Relaxed structures from a DFT study of CH3O adsorbed on Mo(110) precovered with 1.7 PhEt per nm²

They can include metastable forms and reference structures, such as a clean host or a free molecule. Learned potentials proposed many of the starting structures, and made any amorphous part.

A slab (C25H33Mo100O), relaxed in rev-vdW-DF2 with the first 50 atoms held:
159
Lattice="13.6343 0 0 -4.5448 12.8545 0 0 0 25" pbc="T T F"
Mo 0 0 6
Mo 2.727 0 6
Mo 5.454 0 6
Mo 8.181 0 6
Mo 10.907 0 6
Mo -0.909 2.571 6
Mo 1.818 2.571 6
Mo 4.545 2.571 6
Mo 7.272 2.571 6
Mo 9.998 2.571 6
Mo -1.818 5.142 6
Mo 0.909 5.142 6
Mo 3.636 5.142 6
Mo 6.363 5.142 6
Mo 9.089 5.142 6
Mo -2.727 7.713 6
Mo 0 7.713 6
Mo 2.727 7.713 6
Mo 5.454 7.713 6
Mo 8.181 7.713 6
Mo -3.636 10.284 6
Mo -0.909 10.284 6
Mo 1.818 10.284 6
Mo 4.545 10.284 6
Mo 7.272 10.284 6
Mo 0.909 1.286 8.226
Mo 3.636 1.286 8.226
Mo 6.363 1.286 8.226
Mo 9.089 1.286 8.226
Mo 11.816 1.286 8.226
Mo 0 3.856 8.226
Mo 2.727 3.856 8.226
Mo 5.454 3.856 8.226
Mo 8.181 3.856 8.226
Mo 10.907 3.856 8.226
Mo -0.909 6.427 8.226
Mo 1.818 6.427 8.226
Mo 4.545 6.427 8.226
Mo 7.272 6.427 8.226
Mo 9.999 6.427 8.226
Mo -1.818 8.998 8.226
Mo 0.909 8.998 8.226
Mo 3.636 8.998 8.226
Mo 6.363 8.998 8.226
Mo 9.089 8.998 8.226
Mo -2.727 11.569 8.226
Mo 0 11.569 8.226
Mo 2.727 11.569 8.226
Mo 5.454 11.569 8.226
Mo 8.181 11.569 8.226
Mo 0.013 0.005 10.441
Mo 5.448 0.004 10.44
Mo 4.564 2.567 10.444
Mo 12.716 2.574 10.435
Mo -1.793 5.138 10.444
Mo 0.904 5.151 10.437
Mo 2.727 7.729 10.446
Mo 5.45 7.702 10.448
Mo 8.166 7.715 10.446
Mo -0.92 10.275 10.439
Mo 7.28 10.283 10.441
Mo 8.164 0 10.45
Mo 1.825 2.565 10.473
Mo 7.281 2.579 10.462
Mo 9.995 2.571 10.473
Mo 6.357 5.144 10.455
Mo 9.094 5.138 10.462
Mo 3.629 5.152 10.461
Mo -2.728 7.712 10.478
Mo 0.016 7.712 10.457
Mo 1.803 10.289 10.473
Mo 4.561 10.276 10.457
Mo 9.987 10.303 10.468
Mo -1.809 12.832 10.468
Mo 6.364 12.848 10.465
Mo 11.879 1.246 12.557
Mo 0.89 1.276 12.571
Mo 9.149 1.29 12.642
Mo 2.753 3.837 12.574
Mo 10.894 3.817 12.622
Mo 5.453 3.872 12.592
Mo 8.12 3.906 12.615
Mo 4.546 6.429 12.57
Mo 7.297 6.417 12.602
Mo 9.992 6.429 12.558
Mo -1.8 9.001 12.558
Mo 0.89 8.999 12.589
Mo 3.626 8.998 12.581
Mo 2.779 11.54 12.6
Mo -2.719 11.564 12.589
Mo 5.4 11.639 12.615
Mo 6.334 1.284 12.666
Mo -0.039 3.87 12.682
Mo 1.793 6.425 12.682
Mo 6.373 9 12.67
Mo 8.176 11.535 12.7
Mo 0.021 11.577 12.7
Mo 3.6 1.307 12.751
Mo -0.935 6.439 12.763
Mo 9.107 8.984 12.764
O 9.38 3.026 14.084
C 1.57 4.539 14.578
C 6.535 10.732 14.576
C 1.586 12.355 14.57
H 2.461 3.911 14.82
C 7.517 8.48 14.814
C 6.322 9.297 14.838
H 5.652 11.372 14.829
H 2.476 11.729 14.831
C -0.853 12.576 14.824
C 6.313 0.927 14.852
C 3.815 1.171 14.935
C 5.145 1.749 14.885
C 0.278 3.894 14.86
C -0.867 4.77 14.864
C 1.757 5.964 14.868
C 0.592 6.789 14.926
C 8.97 10.506 14.944
C 7.824 11.355 14.891
C 0.3 11.703 14.867
C -0.737 6.217 14.959
C 8.848 9.065 14.953
H 0.903 1.846 15.149
H 5.249 2.788 15.221
H 11.823 4.345 15.219
H 7.412 7.438 15.15
H 4.202 9.321 15.217
H -1.801 12.154 15.184
H 7.242 1.266 15.312
H 2.687 6.308 15.325
H 0.701 7.812 15.29
H -3.721 10.927 15.306
H -1.538 6.784 15.439
H 9.634 8.475 15.43
H 1.109 9.816 15.442
H 7.855 12.344 15.352
H 3.032 1.72 15.462
H 12.841 2.166 15.524
C 9.327 3.187 15.506
H 4.995 7.764 15.53
C 0.223 2.59 15.623
C 5.119 8.856 15.643
H -0.656 9.931 15.616
H 9.524 4.242 15.759
C 0.288 10.488 15.764
H 8.328 2.915 15.88
H 10.087 2.536 15.971
C 0.591 2.745 17.105
C 5.226 9.228 17.129
H 1.612 3.142 17.22
C 0.472 10.845 17.245
H 5.312 10.318 17.257
H 1.423 11.375 17.405
H 0.541 1.778 17.629
H -0.096 3.445 17.604
H 6.114 8.764 17.585
H -0.341 11.501 17.594
H 4.338 8.889 17.684
H 0.475 9.941 17.873

A slab (C25H33Mo100O), relaxed in rev-vdW-DF2 with the first 50 atoms held:
159
Lattice="13.6343 0 0 -4.5448 12.8545 0 0 0 25" pbc="T T F"
Mo 0 0 6
Mo 2.727 0 6
Mo 5.454 0 6
Mo 8.181 0 6
Mo 10.907 0 6
Mo -0.909 2.571 6
Mo 1.818 2.571 6
Mo 4.545 2.571 6
Mo 7.272 2.571 6
Mo 9.998 2.571 6
Mo -1.818 5.142 6
Mo 0.909 5.142 6
Mo 3.636 5.142 6
Mo 6.363 5.142 6
Mo 9.089 5.142 6
Mo -2.727 7.713 6
Mo 0 7.713 6
Mo 2.727 7.713 6
Mo 5.454 7.713 6
Mo 8.181 7.713 6
Mo -3.636 10.284 6
Mo -0.909 10.284 6
Mo 1.818 10.284 6
Mo 4.545 10.284 6
Mo 7.272 10.284 6
Mo 0.909 1.286 8.226
Mo 3.636 1.286 8.226
Mo 6.363 1.286 8.226
Mo 9.089 1.286 8.226
Mo 11.816 1.286 8.226
Mo 0 3.856 8.226
Mo 2.727 3.856 8.226
Mo 5.454 3.856 8.226
Mo 8.181 3.856 8.226
Mo 10.907 3.856 8.226
Mo -0.909 6.427 8.226
Mo 1.818 6.427 8.226
Mo 4.545 6.427 8.226
Mo 7.272 6.427 8.226
Mo 9.999 6.427 8.226
Mo -1.818 8.998 8.226
Mo 0.909 8.998 8.226
Mo 3.636 8.998 8.226
Mo 6.363 8.998 8.226
Mo 9.089 8.998 8.226
Mo -2.727 11.569 8.226
Mo 0 11.569 8.226
Mo 2.727 11.569 8.226
Mo 5.454 11.569 8.226
Mo 8.181 11.569 8.226
Mo -0.902 2.561 10.436
Mo 4.545 2.558 10.439
Mo 6.366 5.132 10.436
Mo -2.718 7.69 10.448
Mo 2.71 7.712 10.448
Mo 8.19 7.711 10.437
Mo 1.826 10.276 10.434
Mo 6.367 12.842 10.449
Mo 2.704 0.016 10.461
Mo 8.198 0.006 10.45
Mo 13.63 0.003 10.459
Mo 1.813 2.587 10.467
Mo 7.261 2.57 10.459
Mo 9.994 2.57 10.477
Mo -1.8 5.129 10.462
Mo 3.646 5.125 10.468
Mo 0.925 5.151 10.452
Mo 9.078 5.155 10.451
Mo -0.017 7.705 10.461
Mo 5.449 7.714 10.474
Mo -3.616 10.271 10.465
Mo -0.906 10.282 10.481
Mo 4.54 10.3 10.454
Mo 7.278 10.286 10.456
Mo 0.927 12.847 10.471
Mo 3.667 1.292 12.567
Mo 6.396 1.296 12.588
Mo 9.098 1.264 12.568
Mo 2.745 3.834 12.598
Mo 10.9 3.886 12.576
Mo 1.833 6.412 12.571
Mo 4.538 6.446 12.579
Mo 10.028 6.421 12.587
Mo -0.921 6.46 12.595
Mo 6.392 9.011 12.568
Mo 9.069 8.964 12.552
Mo 8.223 11.546 12.578
Mo 0.005 11.631 12.566
Mo 5.467 11.557 12.594
Mo 11.852 1.267 12.69
Mo 0.006 3.848 12.685
Mo 5.477 3.849 12.683
Mo 7.281 6.408 12.695
Mo -1.792 8.998 12.673
Mo 0.951 8.991 12.671
Mo 3.682 8.973 12.748
Mo -2.767 11.541 12.666
Mo 2.723 11.554 12.699
Mo 0.952 1.248 12.753
Mo 8.218 3.839 12.752
O -2.018 10.367 14.292
C 12.092 3.137 14.579
C 5.754 5.755 14.599
C 1.193 10.814 14.606
C 0.899 2.915 14.806
H 11.211 3.774 14.834
C 8.191 5.476 14.834
C 3.64 10.571 14.787
C 13.075 0.892 14.934
C 0.769 1.467 14.944
C 11.908 1.711 14.876
C 6.7 3.481 14.901
C -0.253 3.792 14.855
C 8.042 4.031 14.941
C 5.548 4.327 14.864
H 4.881 6.395 14.86
C 7.059 6.372 14.875
C 2.168 8.555 14.87
C 3.506 9.12 14.922
C 1.003 9.385 14.855
C 2.49 11.45 14.871
H 0.323 11.45 14.877
H 1.856 3.343 15.142
H 4.6 10.99 15.128
H 9.158 5.891 15.157
H 2.06 7.519 15.213
H 6.459 8.413 15.237
H 10.982 1.365 15.341
H 6.575 2.461 15.267
H 4.624 3.995 15.343
H -0.965 5.77 15.316
H 0.076 9.029 15.308
H 8.427 12.715 15.287
H 1.577 0.911 15.425
H 8.825 3.456 15.444
H 9.886 10.029 15.418
H 6.247 0.474 15.495
H 4.283 8.574 15.46
H 8.02 0.365 15.588
H 0.772 5.526 15.579
H 8.16 8.075 15.557
C -2.667 10.229 15.553
C -0.215 5.045 15.7
C 7.145 7.654 15.671
C 2.54 12.66 15.774
H -2.212 9.394 16.114
H -2.546 11.161 16.132
C -0.488 4.765 17.185
C 6.818 7.451 17.157
H -1.482 4.314 17.324
H 5.798 7.057 17.288
C 2.428 12.288 17.259
H 1.49 11.747 17.458
H 0.258 4.065 17.593
H 7.516 6.733 17.614
H 3.262 11.637 17.563
H 6.89 8.4 17.709
H -0.448 5.692 17.776
H 6.992 0.332 17.894

A slab (C25H33Mo100O), relaxed in rev-vdW-DF2 with the first 50 atoms held:
159
Lattice="13.6343 0 0 -4.5448 12.8545 0 0 0 25" pbc="T T F"
Mo 0 0 6
Mo 2.727 0 6
Mo 5.454 0 6
Mo 8.181 0 6
Mo 10.907 0 6
Mo -0.909 2.571 6
Mo 1.818 2.571 6
Mo 4.545 2.571 6
Mo 7.272 2.571 6
Mo 9.998 2.571 6
Mo -1.818 5.142 6
Mo 0.909 5.142 6
Mo 3.636 5.142 6
Mo 6.363 5.142 6
Mo 9.089 5.142 6
Mo -2.727 7.713 6
Mo 0 7.713 6
Mo 2.727 7.713 6
Mo 5.454 7.713 6
Mo 8.181 7.713 6
Mo -3.636 10.284 6
Mo -0.909 10.284 6
Mo 1.818 10.284 6
Mo 4.545 10.284 6
Mo 7.272 10.284 6
Mo 0.909 1.286 8.226
Mo 3.636 1.286 8.226
Mo 6.363 1.286 8.226
Mo 9.089 1.286 8.226
Mo 11.816 1.286 8.226
Mo 0 3.856 8.226
Mo 2.727 3.856 8.226
Mo 5.454 3.856 8.226
Mo 8.181 3.856 8.226
Mo 10.907 3.856 8.226
Mo -0.909 6.427 8.226
Mo 1.818 6.427 8.226
Mo 4.545 6.427 8.226
Mo 7.272 6.427 8.226
Mo 9.999 6.427 8.226
Mo -1.818 8.998 8.226
Mo 0.909 8.998 8.226
Mo 3.636 8.998 8.226
Mo 6.363 8.998 8.226
Mo 9.089 8.998 8.226
Mo -2.727 11.569 8.226
Mo 0 11.569 8.226
Mo 2.727 11.569 8.226
Mo 5.454 11.569 8.226
Mo 8.181 11.569 8.226
Mo 12.727 2.558 10.441
Mo 0.916 5.126 10.418
Mo 6.364 5.13 10.438
Mo 8.188 7.709 10.441
Mo -3.62 10.289 10.447
Mo -0.908 10.266 10.44
Mo 4.538 10.302 10.447
Mo 0.911 12.839 10.436
Mo 6.368 12.84 10.439
Mo 2.719 0.002 10.475
Mo 8.177 0.019 10.458
Mo 13.62 -0.001 10.46
Mo 1.806 2.582 10.451
Mo 4.563 2.556 10.464
Mo 7.29 2.574 10.455
Mo 10.015 2.555 10.468
Mo -1.817 5.145 10.477
Mo 3.636 5.133 10.455
Mo 9.071 5.141 10.455
Mo -2.729 7.726 10.451
Mo 0.015 7.706 10.474
Mo 2.732 7.712 10.466
Mo 5.465 7.716 10.464
Mo 1.813 10.277 10.48
Mo 7.292 10.273 10.47
Mo 3.638 1.324 12.579
Mo 9.123 1.254 12.59
Mo 8.204 3.832 12.569
Mo 2.746 3.874 12.574
Mo 5.472 3.872 12.6
Mo 10.895 3.87 12.58
Mo -0.879 6.422 12.564
Mo 1.865 6.424 12.611
Mo 4.611 6.374 12.566
Mo -1.802 8.972 12.595
Mo 0.861 9.031 12.637
Mo 6.289 9.017 12.613
Mo -2.723 11.545 12.564
Mo 5.474 11.547 12.573
Mo 8.193 11.552 12.585
Mo 0.945 1.254 12.743
Mo 6.354 1.285 12.714
Mo 11.841 1.282 12.697
Mo 0.022 3.849 12.688
Mo 7.307 6.436 12.692
Mo 3.673 8.928 12.655
Mo 9.089 8.983 12.691
Mo 0.019 11.532 12.674
Mo 2.787 11.572 12.717
Mo 10.04 6.4 12.751
O 2.176 8.087 14.065
C 4.863 0.659 14.591
C 12.089 3.127 14.584
C 7.51 8.183 14.574
C 7.289 0.264 14.725
C 0.895 2.896 14.847
H 11.202 3.757 14.836
C 9.961 7.992 14.793
H 6.617 8.806 14.834
C 8.795 8.855 14.849
C 13.071 0.878 14.908
C 6.195 1.226 14.874
H 4.018 1.335 14.855
C 0.769 1.45 14.937
C 11.905 1.704 14.88
C -0.25 3.771 14.865
H 5.652 4.125 14.901
C 8.519 5.953 14.905
C 9.845 6.541 14.933
C 7.343 6.763 14.883
C 1.162 11.201 14.933
C 2.528 11.681 14.908
C 0.057 12.093 14.862
H 8.275 0.628 15.058
H -2.725 8.426 15.146
H 1.85 3.326 15.179
H 8.431 4.914 15.243
H -0.861 5.812 15.218
H 6.417 6.404 15.335
H 0.975 10.198 15.321
H -0.896 11.795 15.307
H 8.422 12.707 15.268
H 1.567 0.882 15.423
H 10.985 1.358 15.356
H 10.64 6.001 15.45
H 3.304 11.098 15.41
C 2.25 7.977 15.493
H 7.964 10.711 15.493
H 0.83 5.458 15.586
H 9.735 10.623 15.626
C -0.191 5.048 15.67
H 2.898 7.123 15.749
H 7.449 2.671 15.812
H 4.405 3.239 15.829
C 5.468 3.522 15.822
C 8.803 10.048 15.777
C 6.402 2.324 15.899
H 1.239 7.812 15.9
H 2.681 8.896 15.918
H 5.64 4.21 16.665
H 6.31 1.87 16.907
C -0.561 4.843 17.145
H 12.047 4.457 17.247
C 8.661 9.645 17.251
H 7.727 9.087 17.417
H 0.117 4.117 17.619
H 9.497 8.999 17.563
H -0.498 5.789 17.705
H 8.651 10.53 17.905

A slab (C24H30Mo100), relaxed in rev-vdW-DF2 with the first 50 atoms held:
154
Lattice="13.6343 0 0 -4.5448 12.8545 0 0 0 25" pbc="T T F"
Mo 0 0 6
Mo 2.727 0 6
Mo 5.454 0 6
Mo 8.181 0 6
Mo 10.907 0 6
Mo -0.909 2.571 6
Mo 1.818 2.571 6
Mo 4.545 2.571 6
Mo 7.272 2.571 6
Mo 9.998 2.571 6
Mo -1.818 5.142 6
Mo 0.909 5.142 6
Mo 3.636 5.142 6
Mo 6.363 5.142 6
Mo 9.089 5.142 6
Mo -2.727 7.713 6
Mo 0 7.713 6
Mo 2.727 7.713 6
Mo 5.454 7.713 6
Mo 8.181 7.713 6
Mo -3.636 10.284 6
Mo -0.909 10.284 6
Mo 1.818 10.284 6
Mo 4.545 10.284 6
Mo 7.272 10.284 6
Mo 0.909 1.286 8.226
Mo 3.636 1.286 8.226
Mo 6.363 1.286 8.226
Mo 9.089 1.286 8.226
Mo 11.816 1.286 8.226
Mo 0 3.856 8.226
Mo 2.727 3.856 8.226
Mo 5.454 3.856 8.226
Mo 8.181 3.856 8.226
Mo 10.907 3.856 8.226
Mo -0.909 6.427 8.226
Mo 1.818 6.427 8.226
Mo 4.545 6.427 8.226
Mo 7.272 6.427 8.226
Mo 9.999 6.427 8.226
Mo -1.818 8.998 8.226
Mo 0.909 8.998 8.226
Mo 3.636 8.998 8.226
Mo 6.363 8.998 8.226
Mo 9.089 8.998 8.226
Mo -2.727 11.569 8.226
Mo 0 11.569 8.226
Mo 2.727 11.569 8.226
Mo 5.454 11.569 8.226
Mo 8.181 11.569 8.226
Mo 0.009 0.008 10.448
Mo 5.446 0.002 10.443
Mo 4.564 2.566 10.448
Mo 7.272 2.581 10.444
Mo 12.716 2.567 10.437
Mo 0.906 5.153 10.436
Mo 2.726 7.729 10.446
Mo 5.449 7.701 10.449
Mo -0.918 10.277 10.439
Mo 7.282 10.284 10.441
Mo 8.164 0.009 10.453
Mo 1.825 2.564 10.476
Mo 9.992 2.575 10.46
Mo -1.806 5.13 10.456
Mo 6.363 5.141 10.469
Mo 9.088 5.145 10.453
Mo 3.63 5.152 10.463
Mo -2.727 7.716 10.476
Mo 0.014 7.71 10.455
Mo 8.165 7.718 10.452
Mo 1.802 10.29 10.473
Mo 4.56 10.275 10.457
Mo 9.988 10.304 10.466
Mo -1.811 12.833 10.469
Mo 6.368 12.851 10.466
Mo 0.877 1.276 12.571
Mo 9.098 1.3 12.588
Mo 11.806 1.294 12.566
Mo 2.753 3.832 12.58
Mo 5.448 3.87 12.591
Mo 8.186 3.852 12.591
Mo 10.889 3.873 12.595
Mo 4.542 6.426 12.573
Mo 7.285 6.415 12.597
Mo 9.983 6.415 12.571
Mo -1.805 9.005 12.559
Mo 0.888 9.004 12.584
Mo 3.624 8.99 12.583
Mo 2.782 11.537 12.599
Mo -2.725 11.565 12.589
Mo 5.4 11.615 12.605
Mo 6.348 1.289 12.679
Mo -0.013 3.867 12.673
Mo 1.791 6.425 12.685
Mo 6.374 8.999 12.672
Mo 0.014 11.584 12.702
Mo 8.172 11.551 12.693
Mo 3.603 1.302 12.751
Mo -0.929 6.445 12.763
Mo 9.111 8.986 12.758
C 1.533 4.509 14.586
C 6.524 10.724 14.578
C 1.615 12.387 14.579
H 2.417 3.877 14.837
C -0.908 4.751 14.83
C 7.52 8.483 14.831
C 6.323 9.29 14.847
H 5.638 11.36 14.831
H 2.509 11.764 14.832
C -0.824 12.592 14.849
C 6.334 0.957 14.866
C 3.835 1.187 14.937
C 5.163 1.775 14.878
C 0.236 3.871 14.853
C 1.726 5.935 14.87
C 0.564 6.762 14.933
C 8.848 9.074 14.949
C 8.964 10.516 14.93
C 7.81 11.358 14.881
C 0.332 11.726 14.871
C -0.767 6.196 14.952
H 0.852 1.817 15.129
H 5.262 2.816 15.21
H 11.765 4.327 15.155
H 7.424 7.44 15.166
H 4.197 9.293 15.198
H -1.767 12.166 15.216
H 7.264 1.321 15.309
H 2.654 6.271 15.339
H 0.674 7.784 15.301
H -3.73 10.943 15.291
H 7.835 12.346 15.345
H -1.571 6.762 15.429
H 9.64 8.491 15.424
H 1.137 9.822 15.406
H 3.047 1.736 15.458
H 12.784 2.145 15.495
H 5.003 7.745 15.528
C 0.169 2.56 15.603
C 5.114 8.839 15.638
H -0.621 9.953 15.624
C 0.332 10.499 15.755
C 0.528 2.702 17.088
C 5.197 9.22 17.122
H 1.548 3.098 17.215
H 5.277 10.31 17.246
C 0.555 10.839 17.235
H 1.513 11.363 17.377
H 0.473 1.731 17.603
H -0.165 3.396 17.588
H 6.08 8.761 17.593
H -0.245 11.494 17.612
H 4.303 8.88 17.667
H 0.57 9.928 17.853
